Relaxed structures: Pmmn Ag3Sn(100) on F-43m BAs(111)A

4 cells of Ag3Sn(100) on 12 of BAs(111)A, with [012] along [2-1-1]; the film is strained by −1.8% and −2.8% in the plane and +3.0% along its normal. The learned potential PET-MAD placed the film on the substrate, for up to three pairs of terminations. DFT then relaxed up to 6 Å on each side of the interface, with the rest of the substrate held and the rest of the film rigid, and the same atoms of each slab alone.

The interface (60 Ag, 96 As, 96 B and 20 Sn atoms), relaxed in r2SCAN+rVV10:
272
Lattice="10.1409 5.8548 0 -10.1409 5.8548 0 0 0 48" pbc="T T F"
As -1.716 1.001 7.193
As -3.377 3.866 7.193
As 3.383 3.866 7.193
As -8.412 6.844 7.193
As -1.651 6.844 7.193
As 5.11 6.844 7.193
As -5.096 6.856 7.193
As 1.665 6.856 7.193
As 0.003 9.721 7.193
B -3.379 1.95 8.183
B -6.759 7.805 8.183
B 0.002 7.805 8.183
B 0.006 1.071 8.364
B -9.21 5.318 8.367
B -4.308 5.317 8.365
B -2.45 5.318 8.367
B 2.452 5.317 8.365
B 4.311 5.318 8.367
B -3.374 6.926 8.364
B 3.386 6.926 8.364
B -0.928 11.172 8.365
As 3.379 1.951 10.226
As -0.001 7.806 10.226
As 6.76 7.806 10.226
As 0.001 1.909 10.253
As -8.487 4.903 10.253
As -5.032 4.901 10.253
As -1.727 4.903 10.253
As 1.728 4.901 10.253
As 5.034 4.903 10.253
As 8.489 4.901 10.253
As -3.379 7.764 10.253
As 3.381 7.764 10.253
B -1.696 2.924 10.911
B 1.695 2.923 10.912
B 5.065 2.924 10.911
B -6.761 5.858 10.91
B 0 5.858 10.91
B 6.76 5.858 10.91
B -1.685 8.778 10.912
B 1.685 8.778 10.911
B 5.075 8.778 10.912
B 0 0 11.065
B -3.38 5.855 11.065
B 3.38 5.855 11.065
As 0 0 13.026
As -5.07 2.927 13.026
As -1.69 2.927 13.026
As 1.69 2.927 13.026
As 5.07 2.927 13.026
As -6.761 5.855 13.026
As -3.38 5.855 13.026
As 0 5.855 13.026
As 3.38 5.855 13.026
As 6.761 5.855 13.026
As -1.69 8.782 13.026
As 1.69 8.782 13.026
B -1.69 0.976 13.716
B 1.69 0.976 13.716
B -6.761 3.903 13.716
B -3.38 3.903 13.716
B 0 3.903 13.716
B 3.38 3.903 13.716
B 6.761 3.903 13.716
B -5.07 6.831 13.716
B -1.69 6.831 13.716
B 1.69 6.831 13.716
B 5.07 6.831 13.716
B 0 9.758 13.716
As -1.69 0.976 15.786
As 1.69 0.976 15.786
As -6.761 3.903 15.786
As -3.38 3.903 15.786
As 0 3.903 15.786
As 3.38 3.903 15.786
As 6.761 3.903 15.786
As -5.07 6.831 15.786
As -1.69 6.831 15.786
As 1.69 6.831 15.786
As 5.07 6.831 15.786
As 0 9.758 15.786
B -3.38 1.952 16.476
B 0 1.952 16.476
B 3.38 1.952 16.476
B -8.451 4.879 16.476
B -5.07 4.879 16.476
B -1.69 4.879 16.476
B 1.69 4.879 16.476
B 5.07 4.879 16.476
B 8.451 4.879 16.476
B -3.38 7.806 16.476
B 0 7.806 16.476
B 3.38 7.806 16.476
As -3.38 1.952 18.546
As 0 1.952 18.546
As 3.38 1.952 18.546
As -8.451 4.879 18.546
As -5.07 4.879 18.546
As -1.69 4.879 18.546
As 1.69 4.879 18.546
As 5.07 4.879 18.546
As 8.451 4.879 18.546
As -3.38 7.806 18.546
As 0 7.806 18.546
As 3.38 7.806 18.546
B 0 0 19.236
B -5.07 2.927 19.236
B -1.69 2.927 19.236
B 1.69 2.927 19.236
B 5.07 2.927 19.236
B -6.761 5.855 19.236
B -3.38 5.855 19.236
B 0 5.855 19.236
B 3.38 5.855 19.236
B 6.761 5.855 19.236
B -1.69 8.782 19.236
B 1.69 8.782 19.236
As 0 0 21.306
As -5.07 2.927 21.306
As -1.69 2.927 21.306
As 1.69 2.927 21.306
As 5.07 2.927 21.306
As -6.761 5.855 21.306
As -3.38 5.855 21.306
As 0 5.855 21.306
As 3.38 5.855 21.306
As 6.761 5.855 21.306
As -1.69 8.782 21.306
As 1.69 8.782 21.306
B -1.69 0.976 21.996
B 1.69 0.976 21.996
B -6.761 3.903 21.996
B -3.38 3.903 21.996
B 0 3.903 21.996
B 3.38 3.903 21.996
B 6.761 3.903 21.996
B -5.07 6.831 21.996
B -1.69 6.831 21.996
B 1.69 6.831 21.996
B 5.07 6.831 21.996
B 0 9.758 21.996
As -1.694 6.836 24.047
As -1.683 0.982 24.075
As -6.764 3.905 24.082
As -3.394 3.893 24.072
As 0.004 3.9 24.058
As 3.373 3.905 24.063
As 6.75 3.906 24.055
As -8.448 6.821 24.076
As -5.063 6.829 24.07
As 1.702 6.834 24.075
As 5.081 6.83 24.083
As 0.001 9.759 24.055
B -1.694 4.878 24.68
B -6.754 7.808 24.719
B -3.377 7.819 24.746
B -0.003 7.806 24.706
B -1.694 10.73 24.703
B -3.368 1.946 24.794
B 0.017 1.955 24.759
B -5.08 4.88 24.768
B 1.681 4.881 24.755
B 5.055 4.871 24.751
B 3.402 7.811 24.768
B 1.679 10.724 24.785
As -1.696 4.881 26.719
As 5.049 4.855 26.831
As -6.733 7.79 26.801
As -3.363 7.822 26.845
As 0.006 7.81 26.783
As -1.705 10.723 26.756
As -3.35 1.942 26.935
As 0.029 1.966 26.861
As -5.085 4.88 26.87
As 1.684 4.891 26.872
As 3.425 7.818 26.865
As 1.662 10.707 26.895
B 1.743 2.922 27.441
B -3.362 5.857 27.446
B -0.036 5.864 27.398
B -1.633 2.982 27.49
B 6.751 5.798 27.462
B -6.792 5.861 27.496
B 3.383 5.869 27.546
B 10.081 5.86 27.51
B 1.699 8.728 27.486
B -5.066 8.762 27.537
B -1.662 8.794 27.46
B -5.035 2.944 27.551
Ag 2.875 3.176 29.535
As -3.076 5.835 29.459
As 9.687 5.823 29.532
As 3.277 5.831 29.627
Ag -0.573 6.44 29.62
Ag -4.192 3.336 29.688
Sn -1.248 3.691 29.699
Sn 6.789 5.131 29.671
Sn 1.631 8.074 29.718
Sn -6.992 6.263 29.759
Ag -4.565 8.43 29.81
Ag -1.374 9.033 29.759
Ag 0.834 1.842 30.889
Ag 1.125 4.795 30.941
Ag -2.15 1.496 30.984
Ag 5.185 6.87 30.982
Ag 3.634 9.455 31.064
Ag 1.07 10.444 31.062
Ag -4.776 5.91 31.267
Ag -0.462 7.746 32.201
Ag -3.217 9.317 32.201
Ag -3.297 3.507 32.679
Ag 4.418 4.84 33.077
Ag -0.699 4.895 33.123
Ag -5.598 7.881 33.103
Sn 1.96 3.332 33.197
Ag -8.291 6.285 33.228
Sn -2.953 6.612 33.24
Sn -0.817 10.591 33.244
Ag -0.707 1.933 33.335
Ag 1.805 6.268 33.284
Ag 6.89 6.285 33.287
Ag 1.805 9.167 33.344
Sn 4.35 7.785 33.39
Ag -5.799 4.845 33.467
Ag 0.981 1.88 35.684
Sn -1.551 3.356 35.684
Ag 3.522 3.381 35.684
Ag -4.089 4.808 35.684
Ag 0.996 4.834 35.685
Sn 6.055 4.82 35.684
Sn -6.622 6.284 35.684
Ag -1.549 6.308 35.684
Ag 3.516 6.271 35.684
Ag 8.602 6.298 35.685
Sn 0.984 7.747 35.684
Ag -4.074 7.762 35.685
Ag 6.057 7.772 35.684
Ag -1.554 9.199 35.684
Ag 3.531 9.226 35.685
Ag 0.987 10.699 35.684
Sn 1.844 3.389 38.133
Sn -3.226 6.317 38.133
Sn 4.38 7.78 38.133
Sn -0.691 10.708 38.133
Ag -0.723 1.925 38.162
Ag -3.203 3.355 38.168
Ag -0.706 4.822 38.155
Ag 4.403 4.819 38.168
Ag -5.793 4.853 38.162
Ag -8.273 6.282 38.168
Ag 1.813 6.316 38.162
Ag 6.9 6.285 38.155
Ag -5.776 7.749 38.155
Ag -0.667 7.746 38.168
Ag -3.258 9.244 38.162
Ag 1.83 9.213 38.155
Ag 0.973 1.875 40.601
Ag 3.525 3.353 40.57
Ag -4.098 4.803 40.601
Ag 0.979 4.826 40.566
Ag -1.545 6.281 40.57
Ag 3.508 6.266 40.601
Ag 8.584 6.29 40.566
Ag 6.061 7.744 40.57
Ag -4.092 7.754 40.566
Ag -1.562 9.194 40.601
Ag 3.514 9.217 40.566
Ag 0.99 10.672 40.57
Sn -1.558 3.344 40.824
Sn 6.047 4.808 40.824
Sn -6.629 6.272 40.824
Sn 0.977 7.735 40.824

The strained slab of Pmmn Ag3Sn(100) alone (60 Ag and 20 Sn atoms), relaxed in r2SCAN+rVV10:
80
Lattice="10.1409 5.8548 0 -10.1409 5.8548 0 0 0 24" pbc="T T F"
Sn -1.544 3.356 7.008
Sn 6.062 4.819 7.008
Sn -6.614 6.283 7.008
Sn 0.991 7.747 7.008
Ag 0.973 1.861 7.071
Ag 3.524 3.36 7.115
Ag -4.098 4.789 7.071
Ag 0.988 4.816 7.113
Ag -1.547 6.287 7.116
Ag 3.507 6.253 7.071
Ag 8.594 6.28 7.113
Ag -4.083 7.743 7.113
Ag 6.059 7.751 7.116
Ag -1.563 9.18 7.071
Ag 3.523 9.207 7.113
Ag 0.989 10.678 7.116
Ag -0.737 1.89 9.54
Ag -3.237 3.325 9.537
Ag -5.808 4.818 9.54
Ag 4.369 4.789 9.536
Ag -8.307 6.252 9.537
Ag 1.798 6.281 9.54
Ag -0.701 7.716 9.537
Ag -3.273 9.209 9.54
Sn 1.816 3.356 9.559
Ag -0.717 4.81 9.555
Sn -3.255 6.283 9.559
Ag 6.889 6.273 9.555
Ag -5.787 7.737 9.555
Sn 4.351 7.747 9.559
Ag 1.818 9.201 9.555
Sn -0.72 10.674 9.559
Ag 0.977 1.872 12.001
Sn -1.555 3.349 12.001
Ag 3.518 3.373 12.001
Ag -4.093 4.8 12.001
Ag 0.992 4.827 12.002
Sn 6.051 4.812 12.001
Sn -6.625 6.276 12.001
Ag -1.553 6.3 12.001
Ag 3.512 6.263 12.001
Ag 8.598 6.29 12.002
Sn 0.98 7.74 12.001
Ag -4.078 7.754 12.002
Ag 6.053 7.764 12.001
Ag -1.558 9.191 12.001
Ag 3.527 9.218 12.002
Ag 0.983 10.691 12.001
Ag -0.726 1.917 14.479
Ag -3.207 3.347 14.485
Sn 1.84 3.381 14.45
Ag -5.797 4.845 14.479
Ag -0.709 4.814 14.473
Ag 4.399 4.811 14.485
Ag -8.277 6.274 14.485
Sn -3.23 6.309 14.45
Ag 1.809 6.309 14.479
Ag 6.896 6.277 14.473
Ag -5.78 7.741 14.473
Ag -0.671 7.738 14.485
Sn 4.376 7.772 14.45
Ag -3.262 9.236 14.479
Ag 1.826 9.205 14.473
Sn -0.695 10.7 14.45
Ag 0.969 1.867 16.918
Ag 3.521 3.345 16.887
Ag -4.101 4.795 16.918
Ag 0.975 4.818 16.883
Ag -1.549 6.273 16.887
Ag 3.504 6.258 16.918
Ag 8.58 6.282 16.883
Ag -4.096 7.746 16.883
Ag 6.057 7.737 16.887
Ag -1.566 9.186 16.918
Ag 3.51 9.21 16.883
Ag 0.986 10.664 16.887
Sn -1.562 3.336 17.141
Sn 6.043 4.8 17.141
Sn -6.633 6.264 17.141
Sn 0.973 7.728 17.141

The interface (60 Ag, 96 As, 96 B and 20 Sn atoms), relaxed in r2SCAN+rVV10:
272
Lattice="10.1409 5.8548 0 -10.1409 5.8548 0 0 0 46.08" pbc="T T F"
B -0.001 1.955 6.568
B -3.381 7.81 6.568
B 3.38 7.81 6.568
As -3.376 3.907 7.037
As 3.384 3.907 7.037
As 0.004 9.762 7.037
As -1.651 0.999 7.317
As 1.657 1.001 7.322
As 0.003 3.866 7.324
As -5.031 6.854 7.317
As -1.723 6.856 7.322
As 1.73 6.854 7.317
As 5.038 6.856 7.322
As -3.378 9.721 7.324
As 3.383 9.721 7.324
B -3.377 2.045 7.919
B 3.383 2.045 7.919
B -4.987 4.835 7.918
B -1.767 4.836 7.919
B 1.773 4.835 7.918
B 4.994 4.836 7.919
B 0.003 7.9 7.919
B -1.607 10.69 7.918
B 1.613 10.69 7.919
B 0.006 1.957 8.322
B -3.374 7.812 8.322
B 3.386 7.812 8.322
As -3.377 1.963 10.05
As 3.384 1.963 10.05
As -5.061 4.877 10.05
As -1.695 4.878 10.051
As 1.699 4.877 10.05
As 5.066 4.878 10.051
As 0.004 7.818 10.05
As -1.681 10.732 10.05
As 1.685 10.733 10.051
As 0.002 1.953 10.26
As -3.379 7.808 10.26
As 3.382 7.808 10.26
B -5.045 2.942 10.797
B -1.713 2.944 10.798
B 1.716 2.942 10.797
B 5.047 2.944 10.798
B -3.379 5.826 10.798
B 3.382 5.826 10.798
B -6.759 5.855 10.752
B 0.001 5.855 10.752
B 6.762 5.855 10.752
B -1.664 8.797 10.797
B 1.667 8.799 10.798
B 0.002 11.681 10.798
As 0 0 12.855
As -5.07 2.927 12.855
As -1.69 2.927 12.855
As 1.69 2.927 12.855
As 5.07 2.927 12.855
As -6.761 5.855 12.855
As -3.38 5.855 12.855
As 0 5.855 12.855
As 3.38 5.855 12.855
As 6.761 5.855 12.855
As -1.69 8.782 12.855
As 1.69 8.782 12.855
B -1.69 0.976 13.545
B 1.69 0.976 13.545
B -6.761 3.903 13.545
B -3.38 3.903 13.545
B 0 3.903 13.545
B 3.38 3.903 13.545
B 6.761 3.903 13.545
B -5.07 6.831 13.545
B -1.69 6.831 13.545
B 1.69 6.831 13.545
B 5.07 6.831 13.545
B 0 9.758 13.545
As -1.69 0.976 15.615
As 1.69 0.976 15.615
As -6.761 3.903 15.615
As -3.38 3.903 15.615
As 0 3.903 15.615
As 3.38 3.903 15.615
As 6.761 3.903 15.615
As -5.07 6.831 15.615
As -1.69 6.831 15.615
As 1.69 6.831 15.615
As 5.07 6.831 15.615
As 0 9.758 15.615
B -3.38 1.952 16.305
B 0 1.952 16.305
B 3.38 1.952 16.305
B -8.451 4.879 16.305
B -5.07 4.879 16.305
B -1.69 4.879 16.305
B 1.69 4.879 16.305
B 5.07 4.879 16.305
B 8.451 4.879 16.305
B -3.38 7.806 16.305
B 0 7.806 16.305
B 3.38 7.806 16.305
As -3.38 1.952 18.375
As 0 1.952 18.375
As 3.38 1.952 18.375
As -8.451 4.879 18.375
As -5.07 4.879 18.375
As -1.69 4.879 18.375
As 1.69 4.879 18.375
As 5.07 4.879 18.375
As 8.451 4.879 18.375
As -3.38 7.806 18.375
As 0 7.806 18.375
As 3.38 7.806 18.375
B 0 0 19.065
B -5.07 2.927 19.065
B -1.69 2.927 19.065
B 1.69 2.927 19.065
B 5.07 2.927 19.065
B -6.761 5.855 19.065
B -3.38 5.855 19.065
B 0 5.855 19.065
B 3.38 5.855 19.065
B 6.761 5.855 19.065
B -1.69 8.782 19.065
B 1.69 8.782 19.065
As 0 0 21.135
As -5.07 2.927 21.135
As -1.69 2.927 21.135
As 1.69 2.927 21.135
As 5.07 2.927 21.135
As -6.761 5.855 21.135
As -3.38 5.855 21.135
As 0 5.855 21.135
As 3.38 5.855 21.135
As 6.761 5.855 21.135
As -1.69 8.782 21.135
As 1.69 8.782 21.135
B -1.69 0.976 21.825
B 1.69 0.976 21.825
B -6.761 3.903 21.825
B -3.38 3.903 21.825
B 0 3.903 21.825
B 3.38 3.903 21.825
B 6.761 3.903 21.825
B -5.07 6.831 21.825
B -1.69 6.831 21.825
B 1.69 6.831 21.825
B 5.07 6.831 21.825
B 0 9.758 21.825
As -6.755 3.9 23.887
As -3.368 3.897 23.892
As 0.006 3.907 23.903
As 3.378 3.898 23.892
As -8.453 6.823 23.908
As -5.089 6.833 23.863
As -1.687 6.829 23.89
As 1.693 6.834 23.901
As 5.078 6.831 23.899
As 8.45 6.82 23.917
As -3.383 9.755 23.884
As -0.004 9.755 23.921
B -5.058 4.891 24.549
B -3.401 7.793 24.536
B -3.372 1.948 24.602
B 0 1.95 24.6
B 3.37 1.95 24.584
B -1.692 4.886 24.599
B 1.705 4.886 24.599
B 5.069 4.875 24.576
B 0.002 7.803 24.594
B 3.387 7.808 24.6
B -1.706 10.719 24.634
B 1.702 10.721 24.607
As -5.011 4.934 26.587
As 5.053 4.851 26.634
As -3.475 7.739 26.564
As -3.348 1.949 26.693
As 3.36 1.946 26.677
As -0.003 2.097 26.675
As -1.666 4.915 26.674
As 1.736 4.926 26.677
As -0.001 7.793 26.679
As 3.441 7.808 26.675
As -1.827 10.631 26.739
As 1.837 10.645 26.688
B -5.003 2.999 27.303
B -1.787 8.636 27.306
B -5.097 8.763 27.339
B -1.698 2.997 27.408
B 1.704 2.995 27.364
B -6.667 5.855 27.376
B 0.02 5.873 27.365
B 6.656 5.857 27.443
B 1.708 8.724 27.434
Sn 0.097 0.123 28.409
Ag -4.768 6.497 29.43
Ag 2.685 2.108 29.521
Ag 5.298 3.417 29.539
Ag 0.322 3.516 29.489
Sn 2.848 5.008 29.539
Ag -2.28 5.069 29.479
Ag -7.228 5.163 29.55
Ag 5.409 6.442 29.511
Ag 2.794 7.955 29.508
Ag -2.108 2.205 29.577
Sn -4.791 3.514 29.582
Ag 7.794 5.161 29.634
Ag 0.262 6.34 29.582
Sn -2.166 8.02 29.566
Ag 0.48 9.347 29.651
Ag -3.924 5.031 31.936
Ag 6.239 7.919 31.948
Ag 3.662 9.383 31.941
Ag -1.339 9.466 31.935
Ag 1.139 2.084 31.967
Sn -1.332 3.549 32.032
Ag 3.666 3.54 31.999
Ag 1.179 4.978 31.999
Ag -1.412 6.445 31.984
Sn -6.5 6.51 32.036
Ag 3.717 6.526 31.952
Ag 8.777 6.483 31.978
Ag -3.913 7.9 31.973
Ag 1.156 10.891 31.979
Sn 6.198 4.971 32.051
Sn 1.133 7.903 32.053
Sn 0.297 0.618 34.436
Ag -2.242 2.07 34.436
Ag 2.844 2.096 34.437
Sn -4.774 3.546 34.436
Ag 5.364 3.533 34.436
Ag 0.299 3.57 34.436
Ag -7.312 4.997 34.436
Ag -2.227 5.024 34.437
Sn 2.832 5.01 34.436
Ag 7.905 5.034 34.436
Ag -4.771 6.498 34.436
Ag 0.293 6.461 34.436
Ag 5.379 6.488 34.437
Sn -2.239 7.937 34.436
Ag 2.834 7.961 34.436
Ag 0.308 9.415 34.437
Ag 1.142 2.084 36.907
Sn -1.379 3.579 36.885
Ag 3.66 3.578 36.914
Ag -3.928 5.011 36.907
Ag 1.18 5.008 36.92
Sn 6.227 5.042 36.885
Sn -6.449 6.506 36.885
Ag -1.41 6.506 36.914
Ag 3.677 6.475 36.907
Ag 8.786 6.472 36.92
Ag -3.89 7.936 36.92
Sn 1.157 7.97 36.885
Ag 6.195 7.97 36.914
Ag -1.393 9.402 36.907
Ag 3.715 9.399 36.92
Ag 1.125 10.897 36.914
Ag 2.826 2.088 39.319
Ag 0.302 3.543 39.323
Ag -2.244 5.016 39.319
Ag 7.908 5.006 39.323
Ag -4.768 6.47 39.323
Ag 5.361 6.48 39.319
Ag 2.838 7.934 39.323
Ag 0.291 9.407 39.319
Ag -2.25 2.065 39.353
Ag 5.356 3.528 39.353
Ag -7.321 4.992 39.353
Ag 0.285 6.456 39.353
Sn 0.289 0.606 39.576
Sn -4.781 3.534 39.576
Sn 2.824 4.997 39.576
Sn -2.246 7.925 39.576
